Relaxed structures from a DFT study of these cases:
- N on O's site near the interface of amorphous Al2O3 on amorphous InGaZnO4
- N on O's site with added H near the interface of amorphous Al2O3 on amorphous InGaZnO4

They can include metastable forms and reference structures, such as a clean host or a free molecule. Learned potentials proposed many of the starting structures, and made any amorphous part.

A periodic cell (Al52Ga20HIn20NO157Zn20), relaxed in r2SCAN:
271
Lattice="11 0 0 0 11 0 0 0 25.6374" pbc="T T T"
O 7.58 9.482 0.218
O 0.284 9.915 0.239
Ga 8.303 3.751 0.315
In 2.575 3.943 0.493
Zn 6.946 0.251 0.675
Zn 3.557 0.535 0.675
O 5.717 7.19 0.663
In 9.416 9.088 1.048
Ga 5.696 5.299 1.071
O 8.977 5.322 1.104
In 3.585 7.512 1.069
O 1.397 7.716 1.131
O 5.847 3.221 1.17
In 10.955 6.141 1.171
O 3.842 5.385 1.304
O 3.084 2.195 1.64
O 9.081 2.655 1.609
Zn 10.982 2.887 1.638
O 3.343 9.811 1.591
O 0.407 0.966 1.743
Zn 1.467 9.637 1.843
O 0.933 4.459 2.177
O 5.819 0.274 2.343
O 9.641 7.542 2.526
O 8.796 10.592 2.466
Ga 5.793 2.106 2.565
O 6.396 5.543 2.857
Zn 8.454 5.803 2.965
Ga 10.368 0.298 3.092
O 4.301 7.694 3.077
Ga 2.842 2.015 3.436
Zn 8.849 2.868 3.51
O 0.397 9.72 3.495
In 4.269 9.874 3.484
O 1.036 6.702 3.697
O 7.157 2.074 3.812
O 4.595 2.672 3.884
Zn 4.986 4.687 3.971
Ga 1.325 4.859 3.97
Ga 10.724 7.974 3.968
In 7.38 10.909 4.13
O 2.902 0.353 4.168
Zn 2.866 7.103 4.24
O 9.36 4.534 4.265
In 6.049 7.313 4.259
O 1.631 2.992 4.367
O 10.098 1.455 4.496
O 3.195 5.177 4.545
O 6.02 9.38 4.465
O 7.94 6.88 4.978
Zn 1.589 10.177 5.04
O 2.941 8.816 5.101
Ga 5.731 2.417 5.491
O 6.183 4.222 5.509
O 8.754 10.054 5.495
Zn 0.109 2.939 5.657
O 10.637 8.111 5.766
O 6.623 0.901 5.947
O 0.839 4.893 5.896
In 8.269 4.971 5.968
O 5.071 6.802 6.082
In 2.787 4.031 6.362
In 9.759 0.537 6.505
O 4.155 2.328 6.57
In 8.653 8.22 6.594
Zn 0.251 6.516 6.719
O 0.809 10.732 6.728
In 3.917 8.294 6.873
Zn 2.754 0.939 7.038
O 9.705 2.635 7.033
O 1.484 2.514 7.181
O 4.143 10.404 7.227
Zn 5.64 5.397 7.37
O 9.377 6.282 7.39
O 1.725 7.659 7.578
In 6.383 10.814 7.657
O 7.401 4.412 7.792
O 7.018 8.784 7.785
Ga 0.816 9.279 7.909
O 3.984 4.515 7.993
O 8.453 0.4 8.18
In 8.062 2.542 8.542
Ga 4.431 2.729 8.54
O 10.128 9.033 8.639
O 6.071 1.862 8.669
In 0.194 3.104 8.768
Zn 8.457 5.527 9.045
O 4.157 8.3 8.976
O 3.352 1.181 9.082
Ga 3.87 10.204 9.108
O 5.948 6.112 9.259
O 1.955 9.857 9.299
Zn 2.296 7.333 9.421
O 10.892 1.199 9.588
O 9.397 3.821 9.66
In 6.296 8.158 9.679
O 5.675 10.372 9.721
Zn 1.637 0.676 9.945
O 1.659 3.88 10.018
Ga 10.005 7.877 10.146
In 9.368 10.921 10.051
O 8.331 7.072 10.242
O 4.521 3.437 10.352
Ga 4.759 5.282 10.376
O 0.509 6.877 10.353
Zn 6.117 1.127 10.595
O 8.038 1.481 10.613
O 3.231 6.364 10.751
H 2.463 9.382 11.042
Ga 2.89 3.05 11.186
O 9.819 9.347 11.321
In 1.165 5.3 11.63
O 2.254 1.357 11.691
In 9.17 2.848 11.733
N 3.181 9.317 11.766
Ga 4.215 7.55 11.939
O 5.911 8.38 11.858
O 5.437 5.87 12.043
Zn 7.497 6.326 12.027
Zn 3.834 0.038 12.214
O 5.111 1.37 12.223
O 10.982 3.591 12.278
O 8.151 4.568 12.404
O 2.809 4.222 12.567
O 10.109 1.012 12.725
Ga 0.907 1.249 13.017
Ga 9.752 8.942 13.134
O 8.246 7.815 13.23
Zn 4.359 4.891 13.435
Ga 2.223 8.99 13.396
O 3.311 7.309 13.508
O 0.493 8.242 13.492
O 0.494 5.597 13.64
Ga 5.943 2 13.711
O 7.788 2.17 13.697
Ga 6.599 8.582 13.652
O 1.637 10.775 13.883
O 5.887 3.824 14.047
Al 7.754 4.06 14.047
Al 0.062 3.953 14.079
O 6.336 10.301 14.074
O 0.992 2.463 14.346
O 9.539 9.959 14.628
Al 0.597 6.929 14.705
In 9.297 1.073 14.781
O 9.43 3.719 14.848
O 7.504 5.579 15.033
O 3.101 9.196 15.118
O 5.734 7.635 15.193
Al 3.69 7.489 15.321
O 5.335 1.461 15.404
O 4.151 5.682 15.362
Al 1.978 10.446 15.649
O 1.991 6.751 15.718
O 10.199 7.232 15.698
Al 6.218 10.939 15.679
O 3.086 3.395 15.833
Al 5.86 5.689 15.796
Al 1.424 2.511 16.091
O 0.675 4.257 16.05
Al 2.477 5.042 16.084
Al 8.606 6.522 16.109
Al 9.847 8.994 16.104
O 7.854 0.332 16.245
O 2.281 0.998 16.322
Al 4.617 2.775 16.424
O 8.196 8.294 16.384
O 0.502 9.679 16.374
O 10.558 1.863 16.507
Al 9.826 3.561 16.675
O 5.762 4.117 16.79
O 5.529 9.772 16.796
Al 6.511 8.245 16.895
O 8.942 5.133 17.201
O 8.089 2.805 17.261
O 6.706 6.411 17.328
O 3.978 7.659 17.301
Al 7.296 4.317 17.628
O 2.755 10.169 17.718
Al 7.912 1.154 17.798
O 4.312 1.956 17.946
O 2.525 5.21 17.857
Al 4.209 9.306 17.859
O 1.56 2.588 18.066
Al 1.014 9.593 18.083
Al 2.658 1.062 18.156
Al 2.745 6.875 18.336
O 10.338 3.519 18.504
O 10.2 9.105 18.544
Al 10.898 1.789 18.626
O 1.388 7.952 18.56
O 6.493 0.536 18.659
Al 1.164 4.306 18.653
O 6.724 8.506 18.701
O 0.885 0.212 18.836
O 9.333 0.819 18.78
O 0.132 5.754 18.897
Al 7.21 6.804 19.132
Al 9.467 5.055 19.204
O 7.473 4.754 19.332
O 8.95 6.847 19.312
Al 10.707 7.447 19.265
Al 5.13 1.522 19.482
O 4.557 9.352 19.648
Al 9.489 10.299 19.658
Al 6.388 9.972 19.79
O 3.35 0.901 19.902
O 3.464 6.743 19.951
O 5.958 6.398 20.339
O 0.454 1.924 20.447
O 1.885 4.249 20.355
O 6.003 2.811 20.461
O 8.001 10.157 20.509
Al 0.978 0.21 20.72
Al 4.851 7.769 20.743
Al 6.168 4.635 20.783
O 5.581 0.358 20.89
O 9.773 4.722 20.939
O 2.072 9.767 20.857
O 0.112 7.489 20.999
Al 3.763 10.48 20.952
Al 2.957 5.481 21.066
O 10.452 10.372 21.089
Al 1.302 3.002 21.482
O 6.205 8.777 21.474
O 4.388 4.582 21.64
Al 6.608 1.665 21.822
Al 0.06 5.792 21.805
Al 1.669 8.18 21.773
O 3.618 8.242 22.012
Al 7.598 9.615 22.141
O 1.827 6.285 22.16
O 8.276 2.345 22.254
O 7.198 4.861 22.302
Al 8.884 4.199 22.389
O 1.004 0.48 22.539
O 2.699 2.463 22.506
O 0.431 3.976 22.639
O 3.873 10.936 22.765
Al 4.152 3.376 22.917
Al 10.615 10.246 22.875
O 7 0.105 23.015
O 9.068 9.081 22.998
O 5.619 2.402 23.13
O 9.795 5.943 23.091
Al 2.476 0.861 23.311
O 0.773 8.863 23.278
O 5.035 6.44 23.619
Al 4.154 7.91 23.636
Al 6.59 5.759 23.711
Al 5.358 10.83 23.742
Al 9.288 7.465 23.765
Al 8.71 1.724 23.875
O 10.004 0.534 24.194
O 9.316 3.546 24.213
O 7.59 7.165 24.198
Al 0.102 3.942 24.335
O 5.366 9.125 24.255
O 4.065 3.478 24.686
O 2.835 8.05 24.766
O 2.152 0.538 24.971
Al 5.718 2.645 25.021
Al 1.051 8.395 25.013
O 6.702 4.608 25.099
O 5.202 0.811 25.229
O 7.507 1.952 25.183
O 1 5.155 25.217
O 10.275 7.664 25.232
Al 6.565 8.221 25.202
O 0.59 2.582 25.348
Al 0.447 0.747 25.506

A periodic cell (Al52Ga20HIn20NO157Zn20, charge +4, net moment 2 μB), relaxed in r2SCAN:
271
Lattice="11 0 0 0 11 0 0 0 25.6374" pbc="T T T"
Ga 8.297 3.695 0.309
O 7.553 9.453 0.285
O 0.24 9.896 0.27
In 2.574 3.935 0.504
Zn 3.511 0.526 0.647
Zn 6.89 0.22 0.655
O 5.662 7.192 0.692
Ga 5.699 5.289 1.028
O 8.966 5.284 1.062
In 10.928 6.107 1.082
In 3.533 7.462 1.143
In 9.395 9.052 1.082
O 5.853 3.188 1.169
O 1.366 7.698 1.173
O 3.855 5.333 1.403
O 9.101 2.618 1.621
O 3.104 2.169 1.66
Zn 0.007 2.888 1.666
O 3.295 9.89 1.7
O 0.412 0.947 1.779
Zn 1.432 9.626 1.84
O 0.924 4.513 2.178
O 5.847 0.22 2.43
Ga 5.775 2.068 2.547
O 9.707 7.484 2.543
O 8.818 10.492 2.61
O 6.426 5.542 2.804
Zn 8.495 5.751 2.908
Ga 10.384 0.281 3.124
O 4.269 7.734 3.134
Ga 2.876 2.042 3.446
Zn 8.868 2.841 3.505
In 4.275 9.904 3.524
O 0.447 9.714 3.566
O 7.142 2.09 3.805
Zn 4.949 4.695 3.835
O 4.628 2.686 3.894
O 1.19 6.744 3.896
Ga 10.819 7.938 3.942
Ga 1.38 4.884 3.957
In 6.096 7.311 4.097
O 9.375 4.519 4.246
In 7.399 10.927 4.202
O 1.6 2.995 4.28
O 3.002 0.492 4.466
O 10.087 1.409 4.554
O 3.224 5.14 4.605
Zn 3.013 7.12 4.566
O 5.972 9.405 4.663
O 7.94 6.913 4.922
Zn 1.636 10.181 5.056
O 3.064 8.921 5.268
Ga 5.909 2.526 5.436
O 6.202 4.353 5.426
Zn 0.186 2.861 5.612
O 8.625 10.087 5.731
O 10.583 8.06 5.773
O 0.854 4.787 5.928
In 8.243 4.978 5.894
O 5.043 6.816 5.928
O 6.981 1.187 6.078
In 2.832 4.093 6.424
Zn 3.069 1.003 6.508
In 9.806 0.543 6.587
O 4.349 2.501 6.581
In 8.533 8.168 6.568
Zn 0.134 6.306 6.747
In 4.628 8.659 6.685
O 0.757 10.615 6.751
O 1.688 2.414 7.149
O 9.854 2.642 7.087
O 4.526 10.723 7.137
Zn 5.642 5.418 7.19
O 9.268 6.259 7.339
Ga 0.412 8.901 7.308
O 1.504 7.482 7.602
O 6.765 8.789 7.612
O 7.378 4.384 7.746
In 6.731 10.939 7.668
O 4.048 4.562 8.12
O 8.66 0.472 8.399
O 9.957 8.876 8.447
In 8.14 2.606 8.531
Ga 4.495 2.717 8.513
O 6.135 1.922 8.729
In 0.277 3.101 8.678
O 4.011 8.628 8.817
Zn 8.379 5.56 8.994
Ga 4.239 10.448 8.982
O 5.937 6.235 9.059
O 3.472 1.115 9.192
Zn 2.266 7.422 9.313
O 9.473 3.919 9.628
In 6.292 8.211 9.612
O 0.067 1.267 9.695
O 5.962 10.444 9.738
Zn 1.778 0.688 9.876
O 1.6 4.032 9.975
Ga 4.705 5.285 10.022
Ga 9.943 7.933 10.049
O 8.252 7.116 10.211
In 9.471 0.196 10.431
O 4.519 3.424 10.383
O 0.458 6.974 10.396
N 1.958 9.74 10.497
Zn 6.103 1.356 10.609
O 3.306 6.449 10.554
O 8.021 1.7 10.684
Ga 2.827 3.319 11.138
O 9.772 9.354 11.285
O 2.701 9.477 11.473
In 0.95 5.399 11.648
O 5.62 8.52 11.626
In 9.201 3.068 11.664
O 2.364 1.559 11.758
O 5.495 5.801 11.878
Ga 4.322 7.248 11.902
Zn 7.505 6.368 11.991
H 3.198 1.169 12.11
O 5.18 1.054 12.296
O 0.047 3.553 12.317
Zn 5.567 10.193 12.439
O 2.73 4.467 12.536
O 8.184 4.656 12.468
O 10.111 0.929 12.55
Ga 0.861 1.267 12.989
Ga 9.784 8.983 13.102
O 8.254 7.842 13.167
Zn 4.39 4.81 13.377
O 3.331 7.577 13.353
Ga 2.153 9.048 13.429
O 0.464 8.257 13.522
O 0.23 5.655 13.642
Ga 5.952 1.973 13.713
O 7.795 2.142 13.727
O 1.634 10.794 13.82
O 5.886 3.786 13.96
Al 7.749 4.067 14.071
Al 0.026 3.974 14.153
O 6.395 10.134 14.197
O 0.879 2.407 14.361
Ga 7.126 8.466 14.431
O 9.441 9.925 14.647
In 9.278 1.067 14.816
Al 0.464 6.944 14.757
O 9.38 3.708 14.887
O 7.449 5.612 15.032
O 3.09 9.232 15.111
O 4.125 5.71 15.225
Al 3.664 7.526 15.285
O 5.674 7.595 15.315
O 5.319 1.44 15.393
O 1.975 6.764 15.585
Al 1.987 10.491 15.645
O 3.077 3.409 15.767
Al 5.805 5.696 15.82
O 10.11 7.274 15.836
Al 6.177 10.947 15.788
O 0.691 4.281 15.956
Al 2.455 5.056 16.02
Al 1.401 2.527 16.087
Al 8.531 6.472 16.215
O 7.985 8.319 16.198
Al 9.812 9.052 16.247
O 7.836 0.286 16.287
O 2.296 1.04 16.294
O 0.495 9.726 16.306
Al 4.57 2.762 16.418
O 10.507 1.848 16.495
Al 9.708 3.487 16.717
O 5.711 4.126 16.759
O 5.47 9.75 16.845
Al 6.356 8.18 17.042
O 8.882 5.065 17.221
O 8 2.769 17.283
O 3.956 7.654 17.309
O 6.726 6.381 17.362
Al 7.219 4.284 17.681
O 2.712 10.189 17.668
Al 7.868 1.124 17.847
O 2.496 5.227 17.794
O 4.291 1.963 17.942
Al 4.134 9.313 17.903
O 1.527 2.593 18.034
Al 0.991 9.611 18.021
Al 2.637 1.079 18.152
O 10.084 9.109 18.338
Al 2.71 6.867 18.355
O 10.3 3.489 18.496
O 1.337 7.965 18.496
Al 1.166 4.301 18.648
O 6.437 0.501 18.658
Al 10.87 1.776 18.666
O 0.846 0.194 18.813
O 9.305 0.808 18.792
O 0.114 5.73 18.839
O 6.723 8.467 18.754
Al 9.455 5.028 19.202
Al 7.198 6.758 19.216
O 8.945 6.838 19.247
Al 10.695 7.415 19.215
O 7.435 4.758 19.364
Al 5.096 1.514 19.495
Al 9.451 10.264 19.626
O 4.521 9.331 19.66
Al 6.347 9.95 19.836
O 3.323 0.886 19.881
O 3.413 6.734 19.963
O 1.869 4.232 20.34
O 0.445 1.897 20.437
O 5.911 6.38 20.379
O 5.974 2.798 20.462
O 7.979 10.141 20.509
Al 0.958 0.171 20.708
Al 6.117 4.612 20.832
Al 4.809 7.753 20.787
O 2.067 9.744 20.842
O 5.545 0.348 20.898
O 9.748 4.728 20.927
O 0.103 7.474 20.943
O 10.449 10.288 21.033
Al 3.739 10.482 20.965
Al 2.921 5.466 21.09
Al 1.275 2.987 21.479
O 6.174 8.778 21.474
O 4.351 4.564 21.664
Al 6.587 1.655 21.834
Al 0.023 5.792 21.808
Al 1.649 8.162 21.774
O 3.583 8.208 22.049
O 1.78 6.268 22.168
Al 7.575 9.605 22.152
O 8.255 2.332 22.251
O 7.178 4.846 22.315
Al 8.872 4.185 22.394
O 0.963 0.447 22.514
O 2.657 2.445 22.519
O 0.38 3.948 22.624
O 3.839 10.924 22.771
Al 4.113 3.351 22.938
Al 10.589 10.213 22.855
O 6.976 0.095 23.018
O 9.047 9.065 22.994
O 5.586 2.379 23.14
O 9.759 5.939 23.084
Al 2.425 0.832 23.307
O 0.753 8.838 23.278
Al 6.572 5.751 23.72
O 5.013 6.428 23.652
Al 4.125 7.896 23.68
Al 5.33 10.821 23.742
Al 9.256 7.452 23.775
Al 8.695 1.699 23.867
O 9.989 0.509 24.19
O 9.307 3.517 24.217
O 7.564 7.158 24.226
Al 0.098 3.893 24.329
O 5.348 9.121 24.267
O 4.047 3.461 24.707
O 2.821 8.054 24.83
O 2.104 0.493 24.966
Al 5.707 2.632 25.022
Al 1.032 8.393 25.021
O 6.681 4.586 25.099
O 7.496 1.928 25.187
O 1.016 5.118 25.184
O 10.258 7.65 25.235
Al 6.531 8.211 25.225
O 5.185 0.789 25.251
O 0.581 2.556 25.377
Al 0.406 0.726 25.516

A periodic cell (Al52Ga20HIn20NO157Zn20, charge +4, net moment 2 μB), relaxed in r2SCAN:
271
Lattice="11 0 0 0 11 0 0 0 25.6374" pbc="T T T"
Ga 8.296 3.724 0.283
O 7.554 9.441 0.285
O 0.262 9.872 0.25
In 2.573 3.921 0.455
Zn 6.877 0.207 0.624
Zn 3.484 0.572 0.677
O 5.661 7.202 0.715
Ga 5.684 5.29 1.021
In 10.918 6.101 1.022
O 5.795 3.18 1.142
O 8.983 5.279 1.131
In 3.543 7.472 1.142
In 9.406 9.05 1.075
O 1.376 7.665 1.208
O 3.829 5.329 1.408
O 9.094 2.627 1.571
Zn 0.002 2.827 1.599
O 0.379 0.903 1.747
O 2.957 2.182 1.729
O 3.302 9.921 1.723
Zn 1.443 9.623 1.825
O 0.977 4.447 2.083
O 5.871 0.218 2.419
Ga 5.818 2.063 2.522
O 9.798 7.477 2.545
O 8.846 10.465 2.594
O 6.457 5.546 2.772
Zn 8.531 5.838 2.954
Ga 10.406 0.239 3.144
O 4.245 7.728 3.143
Zn 8.879 2.844 3.439
Ga 2.878 2.087 3.539
In 4.305 9.907 3.531
O 0.505 9.678 3.579
Ga 1.677 4.89 3.684
O 7.177 2.109 3.785
O 4.646 2.72 3.819
Zn 5.037 4.694 3.835
Ga 10.874 7.902 3.978
O 1.178 6.597 4.124
In 6.112 7.306 4.076
In 7.431 10.896 4.19
O 9.542 4.423 4.357
O 3.033 0.535 4.535
O 10.145 1.447 4.496
O 1.674 3.16 4.528
O 3.306 5.181 4.598
Zn 3.054 7.157 4.644
O 6.015 9.365 4.619
O 8.023 6.871 4.8
Zn 1.679 10.196 5.071
O 3.142 8.961 5.303
Ga 5.927 2.521 5.38
Zn 10.853 3.239 5.407
O 6.285 4.339 5.365
O 8.783 10.107 5.63
O 10.657 8.026 5.804
O 6.727 0.984 5.943
In 8.264 4.989 5.901
O 5.097 6.789 5.907
O 4.357 2.568 6.428
In 2.869 4.088 6.417
In 8.602 8.202 6.516
In 9.902 0.587 6.599
Zn 3.285 0.914 6.592
O 0.821 10.631 6.744
O 0.875 4.476 6.842
In 4.675 8.601 6.756
Zn 0.188 6.274 6.891
O 9.861 2.665 7.015
Zn 5.696 5.399 7.203
O 9.257 6.271 7.322
Ga 0.475 8.927 7.34
O 4.452 10.619 7.446
O 6.812 8.734 7.526
O 1.577 7.505 7.602
O 7.393 4.327 7.691
In 6.677 10.928 7.687
O 2.558 2.087 8.116
O 4.09 4.643 8.058
O 8.607 0.492 8.281
O 9.981 8.89 8.42
In 8.115 2.587 8.541
Ga 4.338 2.771 8.485
O 5.99 1.912 8.659
In 0.258 3.318 8.654
O 4.183 8.34 8.859
Zn 8.344 5.533 9.005
O 6.091 6.106 9.119
O 0.021 1.289 9.282
Zn 2.239 7.239 9.334
Ga 4.384 10.083 9.278
Zn 1.823 0.911 9.647
O 9.421 3.943 9.635
In 6.481 8.114 9.604
O 6.213 10.3 9.713
O 1.533 4.203 10.021
Ga 9.981 7.975 10.048
O 3.776 0.57 10.079
Ga 4.748 5.249 10.052
O 8.321 7.103 10.229
In 9.556 0.241 10.308
N 1.654 9.763 10.339
O 4.404 3.415 10.351
O 0.455 6.968 10.38
Zn 6.079 1.339 10.533
O 8.003 1.714 10.568
O 3.339 6.376 10.574
H 3.625 0.632 11.045
Ga 2.708 3.329 11.177
O 9.708 9.39 11.24
O 2.407 9.352 11.266
O 2.122 1.644 11.54
O 5.562 8.542 11.546
In 9.166 3.01 11.684
In 0.888 5.423 11.706
O 5.521 5.798 11.905
Ga 4.329 7.236 11.886
Zn 7.54 6.353 12.022
O 5.379 1.02 12.286
O 10.104 0.963 12.307
O -0.001 3.573 12.373
Zn 5.68 10.167 12.442
O 8.207 4.649 12.487
O 2.684 4.476 12.601
Ga 0.85 1.351 12.81
Ga 9.762 9.04 13.057
O 8.241 7.87 13.151
O 3.317 7.65 13.3
Ga 2.112 9.099 13.3
Zn 4.392 4.756 13.358
O 0.429 8.279 13.478
Ga 6.042 1.954 13.702
O 7.893 2.163 13.727
O 0.11 5.684 13.659
O 1.547 10.824 13.705
O 5.914 3.768 13.96
Al 7.75 4.095 14.092
Al 10.947 3.982 14.177
O 6.431 10.129 14.22
O 0.529 2.22 14.403
Ga 7.117 8.45 14.436
O 9.442 9.976 14.616
Al 0.436 6.988 14.731
In 9.397 1.112 14.832
O 9.33 3.777 14.986
O 7.426 5.659 15.03
O 3.009 9.269 15.062
O 4.104 5.735 15.179
Al 3.612 7.571 15.227
O 5.646 7.617 15.309
O 5.376 1.451 15.385
O 1.955 6.774 15.535
Al 1.891 10.545 15.489
O 3.069 3.383 15.697
Al 5.77 5.735 15.805
O 10.102 7.316 15.84
Al 6.222 10.957 15.794
O 0.743 4.272 15.855
Al 2.461 5.055 15.951
Al 1.352 2.526 16.061
Al 8.536 6.494 16.202
O 7.966 8.329 16.201
Al 9.782 9.096 16.235
O 7.881 0.313 16.305
O 2.237 1.033 16.257
O 0.461 9.785 16.278
Al 4.572 2.765 16.368
O 10.46 1.887 16.624
O 5.673 4.16 16.737
Al 9.604 3.491 16.786
O 5.471 9.774 16.841
Al 6.326 8.191 17.038
O 7.934 2.817 17.346
O 8.845 5.109 17.256
O 3.929 7.694 17.28
O 6.675 6.394 17.376
Al 7.152 4.353 17.696
O 2.472 5.247 17.738
O 2.714 10.243 17.722
Al 7.855 1.152 17.861
O 4.28 1.977 17.902
Al 4.121 9.347 17.884
O 1.523 2.619 18.012
Al 0.998 9.658 17.978
Al 2.627 1.1 18.119
Al 2.682 6.891 18.307
O 10.059 9.143 18.315
O 10.293 3.54 18.515
O 1.317 8.005 18.458
Al 10.848 1.801 18.637
Al 1.157 4.328 18.623
O 6.418 0.521 18.653
O 0.805 0.212 18.809
O 9.27 0.856 18.837
O 0.111 5.772 18.831
O 6.7 8.489 18.753
Al 9.445 5.079 19.192
Al 7.179 6.791 19.226
Al 10.683 7.462 19.188
O 8.929 6.878 19.256
O 7.398 4.806 19.382
Al 5.079 1.548 19.468
Al 9.442 10.291 19.613
O 4.51 9.363 19.656
Al 6.334 9.979 19.823
O 3.311 0.942 19.871
O 3.386 6.762 19.925
O 1.867 4.251 20.315
O 0.436 1.914 20.423
O 5.89 6.42 20.399
O 5.952 2.83 20.453
O 7.967 10.147 20.5
Al 0.939 0.19 20.692
Al 6.102 4.647 20.827
Al 4.782 7.791 20.764
O 2.07 9.774 20.848
O 5.535 0.383 20.89
O 9.723 4.767 20.916
O 0.096 7.508 20.923
Al 3.731 10.537 20.935
O 10.437 10.297 21.027
Al 2.907 5.495 21.061
Al 1.272 3.006 21.448
O 6.142 8.813 21.486
O 4.335 4.599 21.662
Al 6.571 1.679 21.812
Al 0.002 5.823 21.779
Al 1.643 8.177 21.752
O 1.755 6.273 22.148
O 3.562 8.175 22.051
Al 7.562 9.621 22.14
O 8.243 2.344 22.243
O 7.168 4.855 22.318
Al 8.866 4.192 22.375
O 0.944 0.457 22.516
O 2.643 2.46 22.511
O 0.344 3.942 22.59
Al 10.579 10.213 22.837
O 3.83 10.934 22.755
Al 4.103 3.366 22.913
O 6.97 0.11 23.022
O 9.033 9.074 22.986
O 5.576 2.395 23.128
O 9.756 5.953 23.079
Al 2.416 0.84 23.293
O 0.744 8.839 23.268
Al 6.571 5.757 23.722
O 5.007 6.425 23.718
Al 4.114 7.891 23.678
Al 5.313 10.818 23.729
Al 9.248 7.465 23.758
Al 8.666 1.683 23.854
O 9.969 0.5 24.191
O 9.294 3.524 24.216
O 7.563 7.162 24.23
Al 0.089 3.879 24.291
O 5.333 9.123 24.272
O 4.043 3.462 24.689
O 2.813 8.055 24.839
O 2.113 0.497 24.959
Al 5.692 2.612 25.005
Al 1.033 8.39 25.002
O 6.7 4.608 25.117
O 1.004 5.11 25.144
O 5.157 0.788 25.246
O 7.474 1.928 25.177
O 10.256 7.648 25.226
Al 6.519 8.208 25.222
O 0.583 2.541 25.335
Al 0.401 0.702 25.483
